Relaxed point defects in GeSiO4 (P3121)

Each is one defect in a periodic cell, named by the atoms that it adds and removes. Nearby atoms may have rearranged, and its site needn't be the most stable one. Unless it was free, the lattice is the bulk crystal's, which may come from another functional.

One interstitial Al atom (AlGe12O48Si12, charge +2, atomic moments summing to 0.8 μB), loosely relaxed in r2SCAN:
73
Lattice="9.9033 0 0 4.9517 8.5765 0 0 0 11.058" pbc="T T T"
Ge 6.408 2.298 0.05
Ge 8.677 6.597 0.07
Ge 13.673 6.632 0.058
Al 1.822 0.867 0.61
O 2.828 2.436 0.617
O 8.029 2.464 0.631
O 5.416 6.874 0.639
O 10.292 6.897 0.627
O 5.313 1.753 1.341
O 12.665 6.005 1.338
O 10.292 1.264 1.397
O 7.745 5.957 1.394
Si 8.844 1.737 1.855
Si 3.839 2.035 1.877
Si 6.218 6.182 1.891
Si 11.144 6.234 1.874
O 2.976 0.602 2.174
O 8.033 0.395 2.297
O 5.59 4.775 2.349
O 10.589 4.782 2.305
O 8.821 2.767 3.118
O 6.168 7.24 3.123
O 11.028 7.227 3.15
O 3.684 2.958 3.167
Ge 9.706 4.158 3.688
Ge 7.166 8.53 3.726
Ge 12.062 8.524 3.71
Ge 4.681 4.284 3.773
O 6.148 1.306 4.263
O 8.65 5.416 4.316
O 3.642 5.564 4.32
O 1.271 1.216 4.433
O 8.371 8.005 4.862
O 10.775 3.732 5.026
O 5.736 3.772 5.071
O 13.076 8.038 5.061
Si 6.371 2.336 5.492
Si 8.831 6.551 5.455
Si 13.683 6.621 5.549
Si 1.401 2.326 5.617
O 7.922 2.528 5.912
O 5.342 6.841 5.95
O 10.355 6.771 5.956
O 2.951 2.516 6.096
O 5.618 1.756 6.828
O 7.956 6.143 6.77
O 10.474 1.837 6.936
O 12.922 6.028 6.862
Ge 6.311 6.318 7.304
Ge 3.989 1.931 7.37
Ge 8.773 2.016 7.361
Ge 11.26 6.258 7.361
O 8.183 0.495 7.979
O 5.758 4.823 8.02
O 10.606 4.763 8.016
O 3.396 0.439 8.084
O 8.558 3.224 8.627
O 6.203 7.526 8.599
O 11.194 7.408 8.683
O 3.947 3.063 8.766
Si 2.258 0.06 9.141
Si 7.22 0.019 9.193
Si 9.518 4.4 9.176
Si 4.909 4.327 9.283
O 8.597 5.66 9.655
O 6.247 1.196 9.752
O 1.509 1.356 9.844
O 3.79 5.366 9.864
Ge 2.102 3.203 10.098
O 13.127 8.122 10.424
O 5.817 3.851 10.526
O 10.402 3.906 10.477
O 7.812 8.151 10.665

One interstitial Cu atom (CuGe12O48Si12, charge +3, atomic moments summing to 1.8 μB), relaxed in r2SCAN:
73
Lattice="9.9033 0 0 4.9517 8.5765 0 0 0 11.058" pbc="T T T"
O 7.957 2.56 0.572
O 5.398 6.826 0.618
O 10.293 6.946 0.586
O 2.898 2.589 0.7
O 5.373 1.673 1.277
O 10.324 1.723 1.343
O 7.8 6.015 1.337
O 12.632 5.994 1.255
Si 3.897 1.823 1.837
Si 8.786 1.963 1.832
Cu 2.549 4.121 1.833
Si 11.127 6.452 1.843
Si 6.282 6.237 1.852
O 5.722 4.786 2.343
O 3.296 0.469 2.404
O 8.222 0.539 2.352
O 10.765 4.923 2.433
O 3.725 3.078 2.965
O 8.713 3.028 3.061
O 6.177 7.261 3.106
O 11.118 7.421 3.1
Ge 7.239 0.085 3.729
Ge 7.175 8.545 3.729
Ge 4.833 4.322 3.771
Ge 9.668 4.289 3.761
O 1.279 1.351 4.23
O 3.693 5.565 4.228
O 6.221 1.396 4.274
O 8.684 5.631 4.26
O 10.741 3.787 5.038
O 5.741 3.786 5.137
O 13.144 8.048 5.056
O 8.167 8.059 5.086
Si 1.39 2.33 5.53
Si 13.706 6.599 5.511
Si 6.339 2.336 5.599
Si 8.765 6.631 5.558
O 2.935 2.533 5.989
O 5.354 6.76 5.959
O 10.298 6.832 6.034
O 7.876 2.547 6.055
O 5.494 1.699 6.823
O 10.457 1.716 6.772
O 7.923 5.961 6.776
O 12.886 5.981 6.765
Ge 6.275 6.186 7.338
Ge 3.843 1.912 7.366
Ge 8.841 1.942 7.398
Ge 11.266 6.218 7.371
O 3.207 0.379 7.918
O 8.219 0.405 7.976
O 5.66 4.671 7.963
O 10.657 4.7 7.983
O 3.766 3.017 8.739
O 6.221 7.324 8.679
O 11.219 7.359 8.71
O 8.793 3.037 8.771
Si 7.182 8.542 9.139
Si 7.209 0.01 9.183
Si 4.711 4.251 9.208
Si 9.707 4.294 9.231
O 1.27 1.206 9.596
O 6.267 1.242 9.651
O 3.725 5.45 9.709
O 8.732 5.501 9.696
O 5.623 3.853 10.501
O 10.657 3.867 10.514
O 8.046 8.171 10.467
O 13.058 8.157 10.49
Ge 6.345 2.343 11.008
Ge 11.163 2.254 10.966
Ge 8.682 6.641 11.017
Ge 13.727 6.632 10.986

One interstitial Cu atom (CuGe12O48Si12, charge -1), loosely relaxed in r2SCAN:
73
Lattice="9.9033 0 0 4.9517 8.5765 0 0 0 11.058" pbc="T T T"
Ge 8.715 6.685 0.015
Ge 6.337 2.58 0.08
O 5.367 6.778 0.542
O 10.328 6.881 0.624
O 9.498 2.398 0.69
O 2.782 2.514 0.674
Cu 8.046 3.833 0.825
O 7.72 5.829 1.235
O 5.241 1.729 1.252
O 12.717 6.02 1.268
Si 3.763 1.885 1.828
Si 6.174 6.139 1.799
Si 11.223 6.263 1.831
O 0.943 0.948 2.137
Si 9.401 1.62 2.15
O 8.194 0.538 2.269
O 5.619 4.703 2.298
O 10.648 4.827 2.327
O 3.385 0.423 2.42
O 3.627 2.926 3.105
O 6.196 7.078 3.092
O 11.163 7.286 3.084
O 8.949 2.815 3.191
Ge 1.991 0.074 3.481
Ge 7.196 0.045 3.627
Ge 4.644 4.215 3.682
Ge 9.785 4.258 3.759
O 6.229 1.346 4.271
O 8.687 5.506 4.279
O 3.669 5.557 4.255
O 1.055 1.125 4.585
O 7.968 8.01 4.867
O 13.169 8.077 4.948
O 5.676 3.763 5.041
O 10.849 3.774 5.053
Si 8.643 6.685 5.423
Si 6.301 2.351 5.545
Si 13.664 6.628 5.478
Si 1.362 2.299 5.621
O 10.163 7.036 5.928
O 2.935 2.426 5.961
O 7.828 2.605 6.044
O 5.264 6.808 6.032
O 7.864 6.05 6.72
O 12.737 6.119 6.702
O 5.481 1.731 6.807
O 10.44 1.942 6.975
Ge 11.122 6.45 7.277
Ge 3.837 1.939 7.377
Ge 8.758 2.053 7.441
Ge 6.251 6.239 7.36
O 10.453 4.917 7.781
O 8.128 0.525 7.997
O 5.648 4.724 7.997
O 3.218 0.445 8.05
O 3.583 3.201 8.555
O 6.229 7.385 8.696
O 11.106 7.532 8.662
O 8.719 3.194 8.773
Si 9.727 4.417 9.128
Si 2.189 0.031 9.238
Si 7.114 0.155 9.234
Si 4.552 4.355 9.161
O 3.645 5.672 9.508
O 1.199 1.214 9.715
O 6.213 1.387 9.719
O 8.743 5.572 9.72
O 10.873 4.004 10.2
O 5.204 3.878 10.523
O 12.988 8.205 10.478
O 8.006 8.178 10.555
Ge 11.121 2.432 10.987
Ge 13.635 6.655 10.961

One interstitial Cu atom (CuGe12O48Si12, atomic moments summing to 0.8 μB), relaxed in r2SCAN:
73
Lattice="9.9033 0 0 4.9517 8.5765 0 0 0 11.058" pbc="T T T"
Cu 0.183 0.248 0.026
Ge 1.309 2.22 0.01
Ge 3.714 6.388 0.007
Ge 6.356 2.322 0.055
O 2.975 2.557 0.572
O 5.327 6.824 0.625
O 10.385 6.883 0.613
O 7.981 2.551 0.66
O 7.773 6.043 1.275
O 5.361 1.757 1.378
O 12.687 5.897 1.383
O 10.376 2.093 1.723
Si 3.808 1.971 1.82
Si 6.283 6.243 1.849
Si 11.17 6.238 1.88
Si 8.787 2.061 1.994
O 3.264 0.519 2.319
O 5.694 4.817 2.324
O 8.282 0.553 2.379
O 10.522 4.86 2.381
O 3.72 2.975 3.105
O 6.215 7.296 3.075
O 11.179 7.296 3.107
O 8.482 3.063 3.244
Ge 2.283 0.015 3.679
Ge 7.251 0.005 3.694
Ge 4.728 4.272 3.694
Ge 9.616 4.291 3.766
O 6.262 1.335 4.239
O 1.262 1.28 4.305
O 3.732 5.589 4.275
O 8.649 5.624 4.34
O 5.752 3.779 5.033
O 10.695 3.762 5.047
O 8.24 8.089 5.034
O 13.158 8.046 5.067
Si 1.366 2.324 5.539
Si 6.363 2.349 5.501
Si 3.838 6.607 5.537
Si 8.793 6.664 5.573
O 2.898 2.544 6.034
O 7.873 2.579 6.041
O 5.374 6.819 6.009
O 10.335 6.849 6.047
O 5.535 1.699 6.732
O 10.417 1.706 6.769
O 12.912 6.003 6.797
O 7.963 6.066 6.831
Ge 3.898 1.87 7.311
Ge 8.81 1.959 7.394
Ge 11.275 6.207 7.384
Ge 6.318 6.259 7.38
O 3.402 0.273 7.833
O 8.201 0.427 7.999
O 5.718 4.727 7.966
O 10.657 4.685 7.97
O 3.946 2.935 8.7
O 6.283 7.422 8.699
O 8.761 3.059 8.757
O 11.27 7.312 8.757
Si 2.382 0.038 9.084
Si 4.811 4.19 9.196
Si 12.211 8.537 9.228
Si 9.744 4.256 9.255
O 1.613 1.428 9.356
O 3.756 5.333 9.692
O 8.781 5.495 9.696
O 6.34 1.152 9.8
O 8.166 8.162 10.415
O 5.765 3.837 10.462
O 10.669 3.83 10.504
O 13.194 8.005 10.453
Ge 8.778 6.64 11.019

One interstitial Cu atom (CuGe12O48Si12, charge +2, atomic moments summing to 1 μB), relaxed in r2SCAN:
73
Lattice="9.9033 0 0 4.9517 8.5765 0 0 0 11.058" pbc="T T T"
Ge 13.743 6.665 -0.001
O 7.838 2.412 0.569
O 3.011 2.54 0.603
O 10.45 6.89 0.587
O 5.448 6.98 0.632
Cu 7.792 4.256 0.961
O 5.33 1.578 1.342
O 10.311 1.689 1.323
O 7.793 6.105 1.344
O 12.818 6.06 1.359
Si 8.813 1.876 1.842
Si 3.82 1.915 1.866
Si 11.298 6.289 1.854
Si 6.225 6.395 1.911
O 5.796 4.872 2.314
O 10.698 4.858 2.331
O 3.193 0.509 2.36
O 8.289 0.539 2.512
O 8.601 3.267 2.736
O 3.817 2.973 3.089
O 11.148 7.318 3.092
O 6.175 7.337 3.194
Ge 4.777 4.304 3.677
Ge 9.685 4.374 3.678
Ge 2.25 0.059 3.773
Ge 12.141 8.568 3.788
O 3.753 5.606 4.224
O 8.634 5.649 4.236
O 6.203 1.344 4.27
O 1.233 1.373 4.302
O 5.792 3.819 5.018
O 10.566 3.775 5.052
O 13.09 7.998 5.137
O 8.21 8.098 5.093
Si 6.306 2.366 5.535
Si 8.765 6.638 5.537
Si 11.221 2.378 5.579
Si 3.799 6.553 5.553
O 7.848 2.536 6.01
O 10.315 6.795 5.987
O 2.841 2.657 6.058
O 5.319 6.791 6.06
O 5.441 1.787 6.774
O 10.406 1.762 6.837
O 12.852 5.855 6.758
O 7.946 6.023 6.795
Ge 11.229 6.149 7.338
Ge 8.754 1.923 7.385
Ge 3.816 2.006 7.372
Ge 6.308 6.209 7.379
O 8.143 0.372 7.919
O 3.177 0.465 7.902
O 5.764 4.673 8.016
O 10.463 4.717 7.995
O 11.241 7.231 8.721
O 6.299 7.325 8.741
O 3.843 3.049 8.796
O 8.671 2.991 8.793
Si 2.263 0.012 9.154
Si 12.159 8.487 9.15
Si 9.631 4.203 9.272
Si 4.811 4.265 9.257
O 6.159 1.084 9.59
O 1.3 1.191 9.701
O 3.894 5.495 9.762
O 8.6 5.277 10.031
O 8.221 8.202 10.399
O 5.774 3.77 10.521
O 10.614 3.808 10.504
O 13.066 8.164 10.464
Ge 6.159 2.111 10.971
Ge 1.397 2.296 11.05
Ge 8.843 6.733 11.036

One interstitial Cu atom (CuGe27O108Si27, charge +1), relaxed in r2SCAN:
163
Lattice="7.4275 -4.2883 -11.058 0 8.5765 -11.058 7.4275 4.2883 11.058" pbc="T T T"
O 8.652 5.591 -17.849
O 5.705 3.786 -17.069
Si 6.284 2.356 -16.572
O 7.817 2.562 -16.093
O 7.93 5.996 -15.338
Ge 6.294 6.195 -14.763
Ge 11.238 6.241 -14.757
Ge 8.76 1.947 -14.744
O 8.13 0.426 -14.16
O 5.657 4.684 -14.161
O 10.61 4.72 -14.166
O 8.711 3.073 -13.399
O 6.259 7.317 -13.414
O 11.186 7.364 -13.409
Si 7.191 -0.003 -12.905
Si 4.719 4.281 -12.897
Si 9.657 4.297 -12.921
O 6.229 1.206 -12.406
O 3.762 5.495 -12.41
O 8.701 5.506 -12.419
O 8.133 -0.428 -11.651
O 10.59 3.866 -11.661
O 3.184 8.149 -11.653
O 13.069 8.169 -11.651
O 5.656 3.852 -11.641
O 8.129 8.136 -11.645
Ge 8.75 -1.955 -11.068
Ge 6.282 2.328 -11.058
Ge 11.194 2.345 -11.068
Ge 3.803 6.624 -11.064
Ge 8.751 6.607 -11.053
Ge 13.696 6.646 -11.065
O 7.909 2.552 -10.464
O 5.433 6.839 -10.469
O 10.379 6.841 -10.467
O 7.802 -2.551 -9.717
O 5.317 1.722 -9.715
O 10.276 1.732 -9.708
O 2.846 6.026 -9.72
O 7.798 6.009 -9.706
O 12.755 6.027 -9.718
Si 6.277 -2.329 -9.216
Si 3.803 1.969 -9.205
Si 8.746 1.954 -9.207
Si 6.267 6.224 -9.217
Si 11.228 6.242 -9.216
Si 1.319 6.257 -9.227
O 8.181 0.517 -8.717
O 5.693 4.79 -8.726
O 10.658 4.807 -8.72
O 8.207 9.005 -8.68
O 3.207 9.093 -8.707
O 13.133 9.1 -8.728
O 6.171 -1.298 -7.965
O 8.654 2.985 -7.956
O 6.157 7.243 -7.952
O 1.214 7.266 -7.959
O 11.134 7.272 -7.962
O 3.705 2.971 -7.937
Ge 7.185 -0.004 -7.368
Ge 4.712 4.284 -7.36
Ge 9.66 4.289 -7.371
Ge 2.22 8.561 -7.357
Ge 12.145 8.571 -7.378
Ge 7.166 8.523 -7.335
O 6.18 1.302 -6.784
O 11.141 1.313 -6.789
O 3.7 5.584 -6.779
O 8.652 5.586 -6.773
O 13.614 5.623 -6.774
O 6.192 9.871 -6.802
O 11.127 9.874 -6.8
O 3.259 -0.531 -6.024
O 8.18 -0.528 -6.02
O 0.767 3.758 -6.028
O 5.707 3.765 -6.011
O 10.66 3.773 -6.022
O 3.227 8.044 -6.015
O 8.169 8.033 -5.987
Si 3.818 -1.978 -5.534
Si 8.759 -1.962 -5.534
Si 1.327 2.317 -5.536
Si 6.281 2.328 -5.528
Si 11.234 2.341 -5.528
Si 3.802 6.61 -5.523
Si 8.758 6.599 -5.508
O 10.291 -1.738 -5.052
O 5.346 -1.764 -5.047
O 2.858 2.529 -5.046
O 7.809 2.553 -5.032
O 12.765 2.554 -5.041
O 5.333 6.83 -5.03
O 10.288 6.827 -5.024
O 5.443 1.722 -4.274
O 10.391 1.743 -4.273
O 2.966 6.007 -4.266
O 7.919 6.002 -4.25
O 12.875 6.03 -4.264
O 5.443 10.311 -4.293
O 10.395 10.3 -4.283
Ge 3.811 1.939 -3.693
Ge 8.759 1.956 -3.685
Ge 13.711 1.95 -3.691
Ge 6.284 6.24 -3.678
Ge 11.244 6.24 -3.677
Ge 8.763 10.545 -3.709
O 3.186 0.419 -3.104
O 8.155 0.423 -3.101
O 13.087 0.424 -3.115
O 5.685 4.714 -3.069
O 10.634 4.711 -3.076
O 8.11 9.027 -3.136
O 3.782 3.055 -2.332
O 8.696 3.093 -2.335
O 13.664 3.07 -2.339
O 6.241 7.374 -2.334
O 11.178 7.356 -2.32
O 8.713 11.652 -2.349
Si 7.214 -0.051 -1.871
Si 12.143 0.001 -1.864
Si 7.165 8.626 -1.883
Si 2.242 -0.002 -1.85
Si 4.732 4.268 -1.837
Si 9.67 4.295 -1.847
O 6.216 1.145 -1.394
O 1.286 1.213 -1.36
O 11.185 1.225 -1.385
O 6.209 9.826 -1.373
O 3.786 5.477 -1.326
O 8.732 5.54 -1.344
O 5.688 3.793 -0.587
O 8.133 8.243 -0.619
O 10.544 3.841 -0.548
Ge 8.814 6.755 -0.07
Ge 6.2 2.211 -0.032
Ge 11.242 2.319 -0.02
O 7.86 2.439 0.64
O 2.956 2.549 0.586
O 12.855 2.566 0.59
O 5.394 6.906 0.587
O 10.402 6.909 0.604
O 7.901 11.145 0.579
Cu 7.921 4.291 0.992
O 10.289 1.662 1.312
O 7.773 6.142 1.287
O 5.304 1.667 1.354
Si 3.775 1.942 1.848
Si 8.801 1.831 1.888
Si 6.214 6.354 1.852
O 10.594 4.827 2.302
O 5.743 4.876 2.343
O 8.181 9.104 2.327
O 8.696 2.946 3.074
O 3.73 3.003 3.075
O 6.167 7.345 3.11
Ge 4.719 4.303 3.681
Ge 9.684 4.271 3.703
Ge 7.207 8.624 3.705
O 8.65 5.564 4.265
O 5.728 3.766 5.005
Si 6.286 2.328 5.512
O 7.819 2.56 5.992
O 7.912 6.008 6.773

One interstitial B atom (BGe12O48Si12, charge +3), loosely relaxed in r2SCAN:
73
Lattice="9.9033 0 0 4.9517 8.5765 0 0 0 11.058" pbc="T T T"
O 7.879 2.506 0.625
O 10.394 6.695 0.595
O 5.411 6.769 0.639
O 2.584 3.035 0.881
O 5.149 1.969 1.237
O 10.245 1.626 1.268
O 12.736 5.582 1.275
O 7.864 5.989 1.293
Si 8.742 1.887 1.843
Si 3.715 2.137 1.841
B 2.525 4.198 1.84
Si 6.371 6.235 1.842
Si 11.247 6.244 1.84
O 8.206 0.471 2.391
O 3.147 0.811 2.45
O 11.076 4.623 2.405
O 5.846 4.803 2.418
O 3.502 3.567 2.799
O 8.758 2.985 3.046
O 11.28 7.211 3.082
O 6.267 7.294 3.057
Ge 2.219 0.029 3.747
Ge 7.215 0.009 3.758
Ge 9.771 4.161 3.788
Ge 4.816 4.519 3.789
O 8.912 5.628 4.119
O 6.139 1.318 4.184
O 3.776 5.801 4.287
O 1.153 1.26 4.358
O 8.309 8.055 4.942
O 5.574 3.678 5.08
O 10.766 3.722 5.126
O 13.09 8.155 5.176
Si 8.866 6.618 5.448
Si 6.273 2.262 5.51
Si 1.338 2.242 5.649
Si 13.744 6.743 5.64
O 2.899 2.398 6.034
O 7.82 2.468 5.959
O 10.368 6.843 5.995
O 5.383 6.964 6.068
O 7.938 5.967 6.609
O 5.515 1.613 6.779
O 12.92 6.024 6.83
O 10.37 1.702 6.891
Ge 3.89 1.838 7.37
Ge 8.701 1.9 7.385
Ge 11.264 6.217 7.369
Ge 6.38 6.278 7.35
O 5.718 4.734 7.848
O 10.602 4.688 7.911
O 3.274 0.319 7.966
O 8.189 0.396 8.125
O 3.897 2.978 8.705
O 8.604 3.106 8.667
O 11.169 7.306 8.744
O 6.327 7.326 8.775
Si 4.817 4.248 9.09
Si 9.567 4.33 9.098
Si 7.281 8.559 9.23
Si 12.116 8.495 9.289
O 3.773 5.399 9.614
O 8.669 5.6 9.564
O 1.451 1.294 9.662
O 6.199 1.117 9.802
O 5.758 3.916 10.382
O 10.414 3.912 10.452
O 12.953 7.96 10.618
O 8.16 8.2 10.56
Ge 6.291 2.378 10.997
Ge 11.004 2.371 10.952
Ge 3.888 6.482 10.951
Ge 8.758 6.614 10.983

One interstitial B atom (BGe12O48Si12, charge +1), loosely relaxed in r2SCAN:
73
Lattice="9.9033 0 0 4.9517 8.5765 0 0 0 11.058" pbc="T T T"
Ge 8.708 6.715 0.045
B 4.317 2.829 0.179
O 2.879 2.669 0.325
O 9.089 2.051 0.548
Ge 6.904 1.214 0.552
O 5.411 6.804 0.551
O 10.337 7.017 0.631
O 4.791 2.094 1.211
O 12.714 5.941 1.173
O 7.761 5.976 1.332
O 1.221 1.904 1.752
Si 6.224 6.17 1.823
Si 11.267 6.338 1.792
Si 3.169 2.007 1.917
Si 9.472 1.789 2.141
O 5.585 4.745 2.266
O 10.621 4.968 2.34
O 3.231 0.505 2.526
O 8.8 0.387 2.586
O 3.268 3.18 3.038
O 11.401 7.42 2.984
O 8.908 2.947 3.104
O 6.146 7.174 3.099
Ge 4.551 4.249 3.605
Ge 7.501 0.005 3.745
Ge 9.736 4.368 3.719
Ge 7.102 8.462 3.783
O 6.454 1.336 4.175
O 3.728 5.656 4.239
O 1.045 1.186 4.275
O 8.613 5.553 4.325
O 5.536 3.648 4.928
O 10.786 3.783 4.995
O 8.068 7.984 5.155
O 13.221 8.036 5.213
Si 6.3 2.321 5.46
Si 11.203 2.29 5.471
Si 3.887 6.558 5.575
Si 8.755 6.579 5.584
O 2.879 2.268 5.787
O 10.319 6.832 5.925
O 7.766 2.706 6.051
O 5.422 6.688 6.068
O 5.451 1.638 6.683
O 10.378 1.844 6.788
O 12.906 5.931 6.784
O 8.009 5.976 6.891
Ge 3.801 1.895 7.221
Ge 11.273 6.278 7.295
Ge 8.752 2.103 7.378
Ge 6.375 6.21 7.465
O 8.191 0.545 7.946
O 10.569 4.812 7.913
O 3.231 0.488 8.083
O 5.816 4.685 8.127
O 3.56 3.272 8.284
O 11.197 7.467 8.589
O 6.248 7.409 8.737
O 8.721 3.187 8.757
Si 4.524 4.326 9.02
Si 7.203 0.07 9.119
Si 9.643 4.45 9.184
Si 2.202 0.07 9.267
O 3.707 5.648 9.488
O 1.17 1.247 9.703
O 8.705 5.671 9.691
O 6.375 1.255 9.861
O 5.008 3.609 10.416
O 10.625 4.039 10.427
O 13.028 8.156 10.456
O 8.017 8.246 10.594
Ge 10.842 2.401 10.994
Ge 13.708 6.607 10.954

One interstitial B atom (BGe12O48Si12, charge +2, atomic moments summing to 0.8 μB), loosely relaxed in r2SCAN:
73
Lattice="9.9033 0 0 4.9517 8.5765 0 0 0 11.058" pbc="T T T"
Ge 8.769 6.652 0.002
B 4.492 2.846 0.208
Ge 6.824 0.988 0.44
O 5.442 6.806 0.491
O 3.075 2.63 0.597
O 10.39 6.938 0.62
O 8.05 2.256 0.671
O 5.131 2.076 1.174
O 7.802 6.01 1.317
O 12.763 6.024 1.283
O 10.542 1.837 1.438
Si 6.265 6.218 1.778
Si 11.263 6.305 1.851
Si 8.991 1.93 1.972
Si 3.716 1.953 2.095
O 5.635 4.796 2.26
O 10.691 4.89 2.367
O 3.247 0.499 2.46
O 8.475 0.464 2.495
O 6.141 7.239 3.037
O 8.757 3.019 3.122
O 11.24 7.394 3.054
O 3.64 3.078 3.197
Ge 4.736 4.379 3.709
Ge 9.712 4.352 3.721
Ge 7.326 0.022 3.779
Ge 7.096 8.495 3.759
O 1.11 1.25 4.223
O 6.297 1.381 4.211
O 3.748 5.703 4.25
O 8.623 5.597 4.271
O 5.729 3.815 5.029
O 10.727 3.776 5.028
O 8.103 8.017 5.102
O 13.148 8.083 5.195
Si 11.216 2.295 5.47
Si 6.338 2.386 5.507
Si 8.748 6.592 5.548
Si 3.852 6.628 5.585
O 2.892 2.354 5.809
O 10.308 6.799 5.943
O 7.854 2.627 6.024
O 5.384 6.815 6.069
O 10.424 1.75 6.778
O 5.482 1.769 6.751
O 12.904 5.939 6.782
O 7.967 5.978 6.833
Ge 3.807 1.939 7.232
Ge 11.249 6.183 7.289
Ge 8.8 2.013 7.368
Ge 6.349 6.252 7.425
O 8.148 0.475 7.911
O 10.608 4.696 7.927
O 3.305 0.457 8.004
O 5.732 4.746 8.085
O 3.521 3.252 8.376
O 11.176 7.352 8.602
O 6.294 7.423 8.731
O 8.77 3.061 8.774
Si 4.486 4.366 9.018
Si 12.097 8.574 9.058
Si 2.322 0.036 9.217
Si 9.674 4.333 9.195
O 3.64 5.639 9.56
O 1.376 1.286 9.691
O 8.743 5.561 9.69
O 6.237 1.133 9.808
O 5.051 3.634 10.397
O 10.644 3.96 10.48
O 8.159 8.207 10.523
O 13.006 8.185 10.45
Ge 11.226 2.418 10.994
Ge 13.702 6.632 10.997
